Relaxed structures: amorphous SiO2/HfO2 with an oxide layer of 50% Tc and 50% Y

Each slab has the added oxide between SiO2 below and HfO2 above. Learned potentials melted, quenched and relaxed it. DFT then relaxed only its middle, for up to 12 steps.

A slab (Hf24O116Si24Tc4Y4), relaxed in r2SCAN:
172
Lattice="10.5 0 0 0 10.5 0 0 0 31" pbc="T T F"
O 4.05 3.231 5.432
O 6.595 4.036 5.504
O 1.349 4.02 5.684
O 7.47 6.649 5.695
O 6.12 1.372 5.841
O 5.039 7.69 5.85
O 3.249 5.728 5.914
Si 5.555 2.891 6.016
O 9.084 4.483 6.103
O 6.96 9.418 6.051
Si 2.902 4.169 6.164
Si 7.578 5.099 6.269
Si 6.583 7.89 6.331
O 8.576 0.774 6.523
Si 0.034 3.964 6.669
Si 3.808 7.034 6.679
Si 7.029 0.372 6.777
O 2.605 8.134 6.788
O 0.534 10.145 7.02
O 0.008 2.388 7.056
Si 9.966 0.881 7.333
O 5.448 2.96 7.623
Si 1.488 8.949 7.674
O 2.979 3.756 7.756
O 6.995 5.216 7.804
O 0.316 5.029 7.86
O 6.71 7.757 7.955
O 4.504 6.445 8.053
O 0.514 7.755 8.23
O 6.599 0.377 8.402
Si 6.077 6.374 8.522
Si 4.164 3.02 8.58
O 2.411 9.719 8.76
O 9.461 0.794 8.863
Si 0.559 6.25 8.871
O 3.743 1.508 8.988
Si 3.365 0.121 9.69
O 9.738 6.075 9.835
O 4.264 3.927 9.891
O 1.814 6.135 9.897
Si 6.151 0.459 9.974
O 4.83 10.013 9.967
O 5.908 5.995 10.056
O 7.896 4.119 10.202
Si 9.727 10.463 10.231
O 6.208 2.044 10.336
O 8.628 9.262 10.313
O 0.532 9.56 10.419
Si 9.14 4.97 10.832
Si 4.892 5.028 10.872
O 2.647 0.287 11.14
Si 6.974 3.2 11.188
O 10.163 3.798 11.336
O 9.785 1.073 11.39
Si 2.297 6.567 11.415
O 2.525 8.186 11.418
O 6.801 10.409 11.408
O 3.756 5.857 11.637
O 6.721 7.71 11.62
Si 7.638 9.052 11.561
Si 1.675 9.547 11.562
O 5.856 4.172 11.881
O 8.589 5.803 12.129
Si 9.629 2.487 12.171
O 8.006 2.639 12.291
O 1.339 6.232 12.653
Si 7.653 6.951 12.728
O 8.473 8.512 12.927
O 0.982 9.765 12.991
O 10.394 2.434 13.572
O 7.198 6.64 14.205
O 4.713 8.835 14.378
O 6.91 2.584 14.492
Si 1.141 9.78 14.601
Y 1.307 6.353 14.772
O 2.127 4.191 14.913
O 1.901 8.413 15.006
O 1.75 0.71 15.052
Hf 0.989 2.57 15.21
Y 8.367 8.136 15.33
O 10.075 9.717 15.287
Tc 6.319 1.998 15.93
O 3.952 6.552 15.919
O 9.779 6.591 15.94
Tc 4.651 8.183 15.909
O 6.445 0.293 15.954
O 10.052 3.795 16.053
O 4.697 2.606 16.158
O 9.911 1.385 16.447
O 6.305 8.115 16.504
Y 3.319 4.365 16.668
O 3.87 9.237 16.981
O 1.982 2.677 17.199
O 7.3 2.664 17.212
Hf 9.958 5.098 17.337
O 1.497 5.728 17.28
O 1.089 9.564 17.273
Tc 10.086 10.426 17.302
O 8.787 9.216 17.39
O 7.629 5.796 17.766
O 0.586 0.725 18.846
O 8.668 0.744 18.856
O 8.808 3.947 18.931
O 6.013 0.873 18.998
O 3.357 4.268 18.974
O 5.953 7.376 18.993
Y 7.15 9.477 19.048
O 0.755 4.258 19.104
O 0.713 7.736 19.105
O 3.218 7.689 19.104
O 3.144 0.679 19.16
Hf 1.96 2.466 19.169
O 6.186 4.355 19.197
Hf 7.224 2.51 19.324
Hf 1.85 6.032 19.348
Hf 2.026 9.417 19.301
Tc 7.113 6.056 19.401
O 8.397 7.493 19.43
Hf 4.614 0.75 20.55
Hf 9.801 0.72 20.593
Hf 9.871 4.095 20.609
Hf 4.562 4.201 20.626
Hf 4.515 7.718 20.636
O 5.618 9.416 20.642
Hf 9.924 7.856 20.666
O 0.5 2.376 20.751
O 5.723 2.511 20.819
O 0.277 5.979 20.831
O 0.551 9.58 20.771
O 8.126 5.588 20.918
O 5.668 5.983 20.884
O 8.415 2.386 21.023
O 3.192 2.525 20.984
O 8.474 9.527 20.999
O 3.102 5.911 21.054
O 3.14 9.392 21.064
O 4.26 0.688 22.715
O 9.509 0.689 22.708
O 4.258 4.184 22.716
O 9.507 4.186 22.71
O 4.255 7.683 22.709
O 9.505 7.684 22.704
O 1.73 0.687 22.909
O 6.977 0.684 22.905
O 1.727 4.185 22.91
O 6.976 4.183 22.908
O 1.724 7.685 22.898
O 6.975 7.684 22.898
Hf 2.844 2.437 23.2
Hf 8.093 2.434 23.193
Hf 2.841 5.937 23.193
Hf 8.091 5.935 23.187
Hf 2.841 9.434 23.191
Hf 8.091 9.434 23.185
Hf 0.255 0.684 24.296
Hf 5.506 0.682 24.3
Hf 0.252 4.185 24.298
Hf 5.505 4.183 24.301
Hf 0.252 7.684 24.29
Hf 5.504 7.682 24.293
O 1.398 2.435 24.723
O 4.207 2.437 24.679
O 6.65 2.431 24.719
O 9.456 2.437 24.67
O 1.397 5.938 24.717
O 4.205 5.938 24.671
O 6.649 5.935 24.715
O 9.454 5.94 24.666
O 1.399 9.432 24.715
O 4.207 9.433 24.665
O 6.651 9.43 24.715
O 9.456 9.436 24.661

A slab (Hf24O116Si24Tc4Y4), relaxed in r2SCAN:
172
Lattice="10.5 0 0 0 10.5 0 0 0 31" pbc="T T F"
O 5.556 5.339 5.434
O 2.915 6.08 5.461
O 3.831 10.454 5.473
O 4.749 7.971 5.555
O 6.627 9.704 5.577
O 1.243 9.675 5.708
Si 4.431 6.442 5.939
O 7.293 3.114 5.986
O 9.223 9.119 5.976
Si 5.069 9.499 6.013
O 1.045 4.351 6.095
O 0.517 7.113 6.093
Si 2.395 0.167 6.271
O 1.891 1.73 6.326
O 9.864 2.401 6.397
Si 6.113 4.17 6.432
Si 1.555 5.878 6.35
Si 0.204 8.68 6.485
Si 7.862 9.688 6.654
Si 0.844 2.901 6.831
O 4.822 3.277 6.905
Si 8.362 2.306 6.963
O 8.015 0.734 7.143
O 4.457 6.346 7.554
O 5.171 9.845 7.612
O 6.718 4.893 7.771
O 2.683 10.059 7.758
O 1.917 5.953 7.931
O 7.599 8.615 7.869
O 0.293 8.938 8.092
O 8.348 3.036 8.434
O 0.941 3.118 8.444
Si 4.509 2.993 8.484
Si 3.371 5.82 8.616
Si 4.021 10.445 8.594
O 3.85 1.557 8.683
Si 7.117 3.914 9.015
O 3.652 4.265 9.034
O 5.88 2.939 9.342
Si 7.986 8.785 9.404
O 8.527 10.322 9.434
Si 0.187 8.524 9.68
O 9.233 7.797 9.786
Si 0.511 2.982 10.014
O 3.631 6.716 9.953
O 4.16 9.836 10.036
O 1.33 7.613 10.341
O 10.009 1.757 10.375
O 7.623 4.621 10.354
O 10.232 4.279 10.632
O 6.888 8.691 10.566
Si 9.389 0.322 10.692
O 0.173 9.809 10.697
O 1.917 2.769 10.771
Si 2.714 7.335 11.12
Si 8.823 4.451 11.444
Si 4.114 10.077 11.632
O 8.307 0.094 11.932
O 3.483 1.014 11.998
O 3.213 8.694 11.984
Si 7.07 9.43 12.041
Si 2.52 2.327 12.2
O 8.584 2.948 12.26
O 5.591 10.11 12.258
O 2.497 6.285 12.356
O 8.653 5.54 12.558
O 5.038 5.636 12.681
O 3.207 3.648 12.857
O 1.294 1.71 13.048
O 7.376 8.362 13.145
Si 3.592 5.215 13.178
Y 6.898 6.324 13.527
Tc 8.795 2.241 13.926
Y 2.21 7.851 14.287
O 9.875 0.857 14.352
Si 1.091 0.947 14.48
O 4.577 8.226 14.543
O 7.287 1.871 14.556
O 1.567 9.931 14.627
O 3.255 5.694 14.699
O 9.452 3.53 14.794
O 0.12 6.916 14.767
O 6.323 4.443 14.926
O 1.553 1.983 15.576
O 7.891 6.82 15.558
O 6.578 9.819 15.752
Tc 5.093 9.078 15.992
Tc 9.533 6.838 16.123
O 5.321 2.158 16.235
Tc 6.023 3.659 16.446
O 2.273 7.688 16.394
O 3.915 10.254 16.355
Hf 3.055 5.898 16.87
O 9.776 5.454 17.034
O 1.812 4.519 17.105
O 9.838 8.188 17.138
O 7.476 3.523 17.286
O 4.829 4.68 17.311
O 5.167 7.945 17.297
Hf 1.439 2.568 17.542
Y 1.715 9.65 17.474
O 0.325 0.854 17.657
O 3.048 1.813 18.271
O 3.46 6.356 18.742
O 0.07 3.03 18.977
O 3.31 9.587 18.951
O 0.608 9.416 19.289
O 0.613 6.337 19.444
O 8.584 6.382 19.438
Hf 4.427 0.906 19.535
O 5.426 2.815 19.5
O 5.83 6.307 19.532
O 5.763 9.737 19.451
Hf 9.914 0.895 19.572
Hf 4.565 8.009 19.626
Hf 4.592 4.684 19.714
O 8.616 9.772 19.709
Hf 9.874 4.726 19.813
Hf 9.735 8.014 19.948
O 8.233 1.852 19.981
O 3.04 4.672 20.788
O 8.192 4.417 20.942
O 3.375 0.904 21.039
Hf 6.891 2.778 21.02
Hf 7.201 6.256 21.025
O 3.138 7.799 20.981
Hf 7.048 9.659 21.023
Y 1.978 9.78 21.024
Hf 1.837 6.218 21.067
O 0.267 0.802 21.316
O 6.023 0.952 21.444
O 5.714 4.582 21.44
O 5.755 8.047 21.401
O 8.265 7.966 21.392
O 0.345 4.756 21.484
O 0.475 7.931 21.527
O 1.64 2.745 23.148
O 6.89 2.745 23.146
O 6.891 6.247 23.148
O 6.891 9.743 23.149
O 1.641 6.246 23.151
O 1.644 9.74 23.153
O 9.612 2.744 23.341
O 4.363 2.753 23.342
O 9.614 6.248 23.344
O 4.362 6.256 23.344
O 9.615 9.745 23.344
O 4.363 9.751 23.344
Hf 0.229 0.996 23.631
Hf 5.478 1.001 23.63
Hf 0.228 4.497 23.631
Hf 5.478 4.504 23.63
Hf 0.232 7.997 23.636
Hf 5.481 8.002 23.633
Hf 8.141 2.745 24.731
Hf 2.893 2.752 24.732
Hf 8.143 6.246 24.733
Hf 2.893 6.252 24.736
Hf 2.896 9.749 24.737
Hf 8.144 9.745 24.733
O 1.597 1.002 25.106
O 6.846 0.999 25.105
O 1.597 4.502 25.106
O 6.847 4.5 25.105
O 1.601 7.996 25.112
O 6.851 7.997 25.107
O 4.039 1.003 25.155
O 9.288 0.995 25.155
O 4.039 4.503 25.157
O 9.288 4.494 25.154
O 4.045 8.004 25.163
O 9.293 7.997 25.161

A slab (Hf24O116Si24Tc4Y4), relaxed in r2SCAN:
172
Lattice="10.5 0 0 0 10.5 0 0 0 31" pbc="T T F"
O 7.792 6.409 5.416
O 9.318 0.576 5.529
O 5.131 6.697 5.524
O 4.4 3.028 5.606
O 6.5 4.325 5.569
O 0.735 9.336 5.553
O 9.634 3.344 5.7
O 1.735 3.892 5.791
O 2.828 7.731 5.813
O 7.236 1.981 5.854
O 10.344 5.91 5.907
Si 6.416 5.857 5.99
Si 8.843 1.992 6.19
Si 5.953 2.95 6.171
O 9.013 8.357 6.169
Si 0.259 4.372 6.31
Si 9.833 9.723 6.266
Si 9.035 6.769 6.371
Si 2.049 9.017 6.411
Si 3.193 3.701 6.519
O 2.794 10.474 6.518
Si 3.943 6.858 6.626
O 3.531 5.275 7
O 3.059 2.506 7.641
O 6.294 5.914 7.62
O 9.304 1.963 7.758
O 5.747 2.725 7.76
Si 2.815 0.906 7.871
O 0.318 4.396 7.938
O 8.743 6.346 7.944
O 4.352 7.884 7.863
O 1.593 8.544 7.893
O 9.842 10.011 7.866
Si 10.226 0.905 8.592
O 1.346 0.961 8.562
Si 7.461 5.685 8.722
O 3.918 0.04 8.756
O 7.516 4.09 9.039
O 1.735 6.209 9.126
Si 4.163 8.954 9.09
Si 6.273 3.084 9.264
Si 1.61 7.803 9.336
Si 0.921 4.839 9.356
O 5.535 8.962 9.877
O 6.791 1.757 10.034
O 7.149 6.555 10.016
O 2.944 8.401 10.032
O 9.861 0.867 10.135
O 1.819 3.731 10.215
O 5.293 3.888 10.314
O 0.29 7.992 10.256
O 10.325 4.894 10.613
O 7.918 9.612 10.58
Si 6.403 9.356 11.146
Si 9.075 0.041 11.247
Si 0.772 3.819 11.496
Si 7.228 6.735 11.615
Si 6.863 1.518 11.664
Si 10.108 7.989 11.723
O 5.911 0.208 11.906
Si 5.61 4.11 11.929
O 8.808 7.06 11.911
O 6.439 8.061 12.109
O 9.994 9.548 12.125
O 8.333 1.092 12.207
O 0.193 2.581 12.23
O 6.488 5.455 12.245
O 6.616 2.918 12.355
O 4.308 3.915 12.829
O 1.422 4.746 12.807
O 0.678 7.385 12.842
O 3.66 7.897 13.481
O 2.557 2.037 13.869
Tc 0.527 5.897 13.86
O 9.483 5.309 13.975
Y 0.191 1.803 14.3
O 5.425 2.097 14.427
Tc 3.879 2.945 14.518
Tc 3.483 8.529 15.026
O 9.782 0.141 15.074
O 8.774 2.923 15.068
O 3.505 4.46 15.171
O 1.853 8.91 15.244
O 4.448 9.976 15.225
O 1.15 6.179 15.411
O 9.095 8.113 15.472
O 0.899 2.936 15.943
Si 8.806 9.661 15.884
O 7.293 10.321 15.852
O 3.971 7.334 16.19
Hf 5.661 0.841 16.292
O 3.838 2.192 16.276
Tc 8.335 3.03 16.727
O 6.623 2.688 16.787
Y 10.41 7.549 17.152
Hf 2.036 2.71 17.436
O 8.762 4.577 17.376
O 9.285 9.559 17.492
O 9.145 1.874 17.624
O 2.039 0.739 17.804
O 2.481 4.823 17.916
O 1.917 8.03 17.982
O 5.425 0.244 18.083
Hf 3.464 6.534 18.153
O 5.207 5.728 18.457
O 0.824 3.142 19.029
O 9.691 7.393 19.1
Hf 2.235 9.802 19.098
O 4.103 8.478 19.43
O 7.226 3.124 19.548
Hf 8.994 9.354 19.486
O 7.076 8.446 19.583
O 3.999 3.38 19.722
Y 9.299 4.157 19.815
Hf 5.828 4.578 19.948
O 0.457 9.638 19.933
Hf 5.654 9.932 19.899
O 7.829 0.381 20.09
Hf 2.038 4.325 20.096
O 2.84 6.233 20.127
O 3.462 0.394 20.265
O 7.701 5.587 20.302
O 0.409 5.282 20.705
Y 0.439 7.414 21.035
Hf 7.37 1.991 21.233
Hf 7.22 7.246 21.218
O 5.661 0.821 21.342
Hf 3.979 2.039 21.266
O 5.424 6.077 21.284
Hf 3.937 7.489 21.281
O 8.973 8.356 21.571
O 8.983 3.117 21.676
O 2.321 3.223 21.726
O 5.691 3.301 21.714
O 2.239 8.454 21.719
O 5.613 8.629 21.701
O 0.38 2.028 23.38
O 3.877 2.029 23.38
O 7.378 2.03 23.382
O 0.38 7.28 23.372
O 3.881 7.281 23.372
O 7.382 7.281 23.374
O 0.38 4.555 23.57
O 3.877 4.555 23.567
O 7.379 4.557 23.57
O 0.38 9.807 23.57
O 3.885 9.808 23.569
O 7.383 9.809 23.566
Hf 2.128 3.438 23.862
Hf 5.628 3.441 23.86
Hf 9.128 3.44 23.861
Hf 2.132 8.692 23.853
Hf 5.633 8.692 23.853
Hf 9.13 8.691 23.856
Hf 0.381 0.775 24.964
Hf 3.883 0.775 24.963
Hf 7.382 0.776 24.963
Hf 0.381 6.028 24.957
Hf 3.879 6.028 24.956
Hf 7.38 6.028 24.957
O 2.128 2.068 25.338
O 5.625 2.073 25.336
O 9.132 2.071 25.336
O 2.129 7.321 25.325
O 5.63 7.323 25.327
O 9.133 7.321 25.329
O 2.131 4.878 25.387
O 5.628 4.883 25.381
O 9.129 4.88 25.385
O 2.133 10.126 25.383
O 5.635 10.129 25.385
O 9.128 10.127 25.388

A slab (Hf24O116Si24Tc4Y4), relaxed in r2SCAN:
172
Lattice="10.5 0 0 0 10.5 0 0 0 31" pbc="T T F"
O 3.676 7.601 5.311
O 3.082 10.198 5.445
O 5.307 5.463 5.527
O 2.122 2.226 5.608
O 2.661 4.949 5.602
O 0.123 4.007 5.803
O 5.762 9.239 5.818
Si 3.829 6.07 5.909
O 0.396 0.261 6.036
Si 4.127 9.036 5.99
O 7.866 4.524 6.06
O 7.292 7.121 6.052
O 8.358 9.813 6.115
Si 1.979 0.696 6.184
O 8.884 2.026 6.161
Si 1.704 3.715 6.165
Si 6.698 5.622 6.407
Si 9.169 3.607 6.485
Si 7.172 8.71 6.484
Si 9.377 0.523 6.614
O 3.804 6.419 7.491
O 4.008 9.13 7.607
O 2.336 0.606 7.779
O 1.901 3.538 7.767
O 6.119 5.39 7.959
O 9.402 3.874 8.07
O 7.287 8.563 8.118
O 9.405 0.626 8.24
O 8.967 6.445 8.354
Si 3.455 10.267 8.602
Si 4.685 5.792 8.682
Si 9.754 5.168 8.975
O 0.86 5.498 9.028
Si 8.414 7.812 9.029
O 4.608 0.813 9.125
Si 2.011 4.331 9.163
O 3.576 4.763 9.319
O 9.614 8.848 9.354
Si 9.668 10.435 9.663
O 5.062 6.8 9.888
O 2.919 9.477 9.904
O 1.505 3.462 10.426
O 9.148 4.772 10.388
O 0.527 0.239 10.475
O 7.88 7.377 10.49
Si 4.846 1.323 10.649
O 8.559 0.511 10.676
O 6.378 1.677 10.887
O 4.031 2.672 10.947
Si 4.869 6.759 11.507
Si 3.3 9.392 11.474
O 4.449 0.081 11.702
Si 7.746 1.468 11.675
Si 9.06 4.395 11.939
O 4.633 5.224 11.895
O 3.746 7.893 11.869
Si 0.796 0.308 12.084
O 8.361 2.915 12.058
Si 1.349 3.37 12.052
Si 7.737 7.161 12.085
Si 4.205 3.695 12.247
O 1.171 1.819 12.447
O 6.152 7.244 12.35
O 2.034 9.804 12.383
O 0.061 4.242 12.513
O 8.303 5.697 12.576
O 2.676 3.919 12.764
O 8.401 8.409 12.865
O 7.51 0.516 13.025
O 10.062 10.377 13.021
O 5.207 2.94 13.208
Si 8.631 9.856 13.561
Y 5.28 1.056 14.254
O 1.131 3.375 14.991
O 4.095 9.639 14.989
O 8.498 9.813 15.155
O 3.723 2.429 15.347
O 8.117 7.213 15.4
O 8.863 3.457 15.474
O 5.825 4.433 15.829
O 5.171 7.21 15.844
O 6.316 1.455 15.891
Tc 0.023 3.313 16.236
Tc 4.022 8.386 16.208
Tc 4.327 3.722 16.303
O 3.163 4.972 16.363
O 2.488 7.628 16.356
O 10.222 1.617 16.588
Tc 8.65 8.329 16.613
Y 7.955 5.107 16.722
O 10.153 5.196 16.659
O 10.33 8.366 16.711
Y 7.999 1.41 17.061
O 7.868 9.642 17.615
O 4.411 9.033 17.742
O 1.017 3.527 17.775
O 4.471 3.158 17.898
O 7.862 3.391 17.939
Y 1.438 5.896 17.929
O 8.24 7.189 17.935
O 0.03 6.88 19.285
O 9.587 1.918 19.538
O 2.672 7.324 19.46
O 2.507 4.714 19.56
O 6.045 7.416 19.577
O 6.144 2.112 19.697
O 2.67 2.172 19.741
O 6.129 4.632 19.743
Hf 7.715 8.676 19.75
O 9.678 9.521 19.735
O 2.599 9.827 19.746
O 6.08 9.903 19.683
O 9.662 4.467 19.753
Hf 0.847 3.188 19.953
Hf 7.892 3.301 20.015
Hf 4.372 8.589 19.985
Hf 4.434 3.252 20.065
Hf 0.984 8.533 20.088
O 8.095 7.092 20.984
Hf 9.618 0.606 21.144
Hf 9.775 5.918 21.131
Hf 6.214 6.023 21.131
Hf 2.632 0.732 21.211
Hf 6.154 0.728 21.218
Hf 2.675 5.956 21.193
O 0.822 1.791 21.414
O 4.378 7.107 21.401
O 4.409 1.84 21.513
O 7.93 1.815 21.461
O 0.948 4.535 21.608
O 4.322 4.576 21.617
O 7.906 4.639 21.645
O 0.976 7.147 21.574
O 4.391 9.814 21.634
O 7.841 9.771 21.553
O 0.886 9.828 21.678
O 2.647 0.464 23.306
O 6.148 0.467 23.3
O 9.639 0.466 23.302
O 2.65 5.716 23.31
O 6.152 5.719 23.312
O 9.641 5.717 23.314
O 2.652 3.187 23.499
O 6.149 3.19 23.504
O 9.647 3.191 23.502
O 2.651 8.437 23.501
O 6.153 8.437 23.505
O 9.65 8.437 23.502
Hf 0.9 4.304 23.791
Hf 4.401 4.303 23.793
Hf 7.898 4.307 23.796
Hf 0.899 9.552 23.787
Hf 4.403 9.551 23.785
Hf 7.9 9.553 23.786
Hf 2.65 1.714 24.889
Hf 6.148 1.713 24.889
Hf 9.646 1.716 24.888
Hf 2.651 6.967 24.893
Hf 6.152 6.966 24.898
Hf 9.649 6.967 24.898
O 0.892 0.419 25.258
O 4.402 0.417 25.259
O 7.895 0.42 25.26
O 0.901 2.86 25.311
O 4.397 2.859 25.318
O 7.898 2.862 25.318
O 0.901 5.67 25.265
O 4.4 5.669 25.267
O 7.897 5.67 25.276
O 0.9 8.113 25.316
O 4.401 8.111 25.316
O 7.903 8.115 25.32

A slab (Hf24O116Si24Tc4Y4), relaxed in r2SCAN:
172
Lattice="10.5 0 0 0 10.5 0 0 0 31" pbc="T T F"
O 2.317 4.683 5.242
O 4.77 3.497 5.435
O 10.159 4.002 5.404
O 4.715 6.122 5.513
O 7.372 3.883 5.794
Si 3.841 4.795 5.834
O 1.594 2.268 6.016
Si 1.159 3.825 6.031
O 6.919 7.622 6.046
O 6.469 1.469 6.268
Si 6.066 3.047 6.318
O 2.811 0.039 6.388
Si 8.874 3.632 6.356
O 8.157 9.908 6.389
Si 5.41 7.195 6.522
O 8.982 2.022 6.649
O 4.389 8.449 6.591
O 9.612 7.793 6.803
Si 7.846 0.887 6.945
Si 8.081 8.376 6.93
Si 2.26 1.358 7.165
Si 3.17 9.232 7.281
O 3.602 4.779 7.433
O 1.856 8.238 7.448
O 1.033 4.197 7.617
O 8.996 4.578 7.679
O 5.712 3.369 7.89
Si 0.318 7.854 7.924
O 3.384 2.216 7.977
O 5.585 6.609 8.038
O 1.217 0.791 8.267
Si 4.162 3.597 8.376
O 7.768 0.681 8.531
Si 10.361 4.846 8.531
O 7.567 8.204 8.489
O 0.245 6.421 8.697
O 3.718 9.927 8.658
O 10.392 9.069 8.9
Si 6.409 7.296 9.213
Si 0.485 0.009 9.473
O 4.305 4.092 9.888
O 5.511 8.412 9.912
Si 4.655 9.736 9.94
O 5.54 0.577 10.026
Si 7.182 0.606 10.021
O 10.436 4.276 10.025
O 9.938 0.985 10.215
O 6.433 6.085 10.339
O 1.632 10.27 10.581
O 7.678 9.806 10.834
O 7.638 1.918 10.894
Si 5.04 5.178 10.86
O 3.908 6.374 10.987
O 3.781 9.265 11.335
Si 9.172 1.621 11.523
Si 10.149 4.512 11.65
Si 2.636 0.049 11.787
O 8.925 5.516 11.821
O 3.545 1.325 11.88
O 9.773 2.966 12.1
O 5.554 4.391 12.149
Si 4.006 7.594 12.056
Si 7.726 9.94 12.518
O 0.859 4.96 12.624
O 8.998 0.508 12.683
Y 7.302 6.53 12.696
Y 5.376 2.11 12.801
O 5.341 7.522 12.843
O 6.379 0.259 12.909
O 2.629 7.546 12.925
O 8.013 8.492 13.088
O 1.9 10.103 13.133
Si 2.049 8.733 13.955
O 1.145 2.084 14.15
O 7.546 5.052 14.422
Y 1.225 5.951 14.456
O 3.883 2.426 14.599
O 0.793 8.047 14.585
O 3.345 9.016 14.918
O 6.832 2.038 15.023
Tc 2.287 2.453 15.306
O 9.913 5.798 15.783
O 1.912 4.094 15.897
Tc 8.393 4.947 15.932
O 8.773 3.36 16.382
O 2.469 6.688 16.462
Tc 3.624 8.133 16.537
O 2.119 1.306 16.601
Tc 6.992 1.442 16.62
O 5.202 7.578 16.572
O 5.956 0.134 16.733
O 8.591 0.876 17.13
O 7.267 5.557 17.126
O 2.996 9.38 17.564
O 6.392 2.63 17.773
O 4.269 4.784 18.029
Y 2.222 5.182 18.198
O 0.326 9.818 18.596
Hf 2.152 0.517 18.678
Hf 6.048 4.853 18.711
O 3.97 1.24 18.764
O 0.613 1.9 18.938
Hf 9.418 0.725 19.138
O 0.123 4.722 19.105
O 7.389 0.607 19.547
O 8.022 4.72 19.601
O 5.943 6.575 19.618
O 1.859 6.87 19.718
Hf 5.513 1.45 19.897
O 2.502 3.585 19.931
Si 9.427 5.454 19.973
O 9.592 7.042 19.989
O 2.509 9.5 20.003
Hf 0.499 8.513 20.156
O 5.913 3.42 20.28
O 9.261 2.202 20.619
Hf 0.537 3.274 20.572
O 9.37 9.822 20.707
O 5.455 10.128 20.822
O 1.783 0.738 21.112
Hf 7.773 3.472 21.444
O 9.61 4.628 21.415
Hf 5.786 6.787 21.51
Hf 7.507 10.182 21.466
O 4.196 1.635 21.55
O 4.205 5.381 21.561
Hf 2.579 6.662 21.573
Hf 3.572 10.05 21.606
Hf 3.448 3.501 21.665
O 4.117 8.027 21.728
O 6.964 1.586 22.033
O 1.55 1.958 21.95
O 1.687 4.812 22.03
O 1.362 8.316 22.014
O 6.8 5.109 22.125
O 6.893 8.393 22.081
O 8.071 3.249 23.701
O 2.82 3.252 23.698
O 8.068 6.749 23.7
O 2.816 6.76 23.695
O 8.074 10.244 23.701
O 2.822 10.251 23.693
O 0.295 3.253 23.889
O 5.548 3.251 23.895
O 0.292 6.753 23.889
O 5.543 6.751 23.892
O 0.297 10.252 23.888
O 5.548 10.25 23.894
Hf 1.413 1.502 24.179
Hf 6.663 1.5 24.187
Hf 1.409 5.004 24.18
Hf 6.66 5.003 24.186
Hf 1.412 8.502 24.177
Hf 6.661 8.501 24.185
Hf 4.076 3.25 25.282
Hf 9.328 3.249 25.282
Hf 4.073 6.752 25.28
Hf 9.325 6.751 25.282
Hf 4.075 10.249 25.279
Hf 9.33 10.248 25.281
O 2.784 1.503 25.65
O 5.224 1.5 25.707
O 8.037 1.502 25.656
O 10.477 1.499 25.702
O 2.78 5.006 25.651
O 5.221 5.001 25.708
O 8.034 5.003 25.655
O 10.474 5.001 25.704
O 2.783 8.507 25.651
O 5.223 8.499 25.707
O 8.034 8.5 25.658
O 10.476 8.501 25.704
